Relaxed crystal structures

FeCoAl2 (Fm-3m), no spin, relaxed in r2SCAN:
{"group": "Fm-3m", "cell": {"a": 5.664}, "sites": [["Fe", "4a", 0, 0, 0], ["Co", "4b", 0.5, 0.5, 0.5], ["Al", "8c", 0.25, 0.25, 0.25]]}

FeRuAl2 (Fm-3m), relaxed in r2SCAN:
{"group": "Fm-3m", "cell": {"a": 5.907}, "sites": [["Fe", "4a", 0, 0, 0], ["Ru", "4b", 0.5, 0.5, 0.5], ["Al", "8c", 0.25, 0.25, 0.25]]}

FeRhAl2 (I4/mmm), relaxed in r2SCAN:
{"group": "I4/mmm", "cell": {"a": 4.042, "c": 6.346}, "sites": [["Fe", "2a", 0, 0, 0], ["Rh", "2b", 0, 0, 0.5], ["Al", "4d", 0, 0.5, 0.25]]}

Fe2AlSi (Fm-3m), relaxed in r2SCAN:
{"group": "Fm-3m", "cell": {"a": 5.55}, "sites": [["Si", "4a", 0, 0, 0], ["Al", "4b", 0.5, 0.5, 0.5], ["Fe", "8c", 0.25, 0.25, 0.25]]}

Fe2TaSi (Fm-3m), relaxed in r2SCAN:
{"group": "Fm-3m", "cell": {"a": 5.833}, "sites": [["Si", "4a", 0, 0, 0], ["Ta", "4b", 0.5, 0.5, 0.5], ["Fe", "8c", 0.25, 0.25, 0.25]]}

FeRuSi2 (Fm-3m), relaxed in r2SCAN:
{"group": "Fm-3m", "cell": {"a": 5.669}, "sites": [["Fe", "4a", 0, 0, 0], ["Ru", "4b", 0.5, 0.5, 0.5], ["Si", "8c", 0.25, 0.25, 0.25]]}

FeIrAl2 (Fm-3m), relaxed in r2SCAN:
{"group": "Fm-3m", "cell": {"a": 5.881}, "sites": [["Fe", "4a", 0, 0, 0], ["Ir", "4b", 0.5, 0.5, 0.5], ["Al", "8c", 0.25, 0.25, 0.25]]}

Fe2VSi (P42/mmc), relaxed in r2SCAN:
{"group": "P4_2/mmc", "cell": {"a": 4.606, "c": 4.468}, "sites": [["Si", "2c", 0, 0.5, 0], ["V", "2e", 0, 0, 0.25], ["Fe", "4k", 0.251, 0.5, 0.5]]}

Fe2VSi (Ama2), relaxed in r2SCAN:
{"group": "Ama2", "cell": {"a": 4.579, "b": 6.436, "c": 6.393}, "sites": [["Fe", "4a", 0, 0, 0], ["Si", "4b", 0.25, 0.744, 0.2507], ["V", "4b", 0.25, 0.123, 0.3687], ["Fe", "4b", 0.25, 0.3763, 0.126]]}
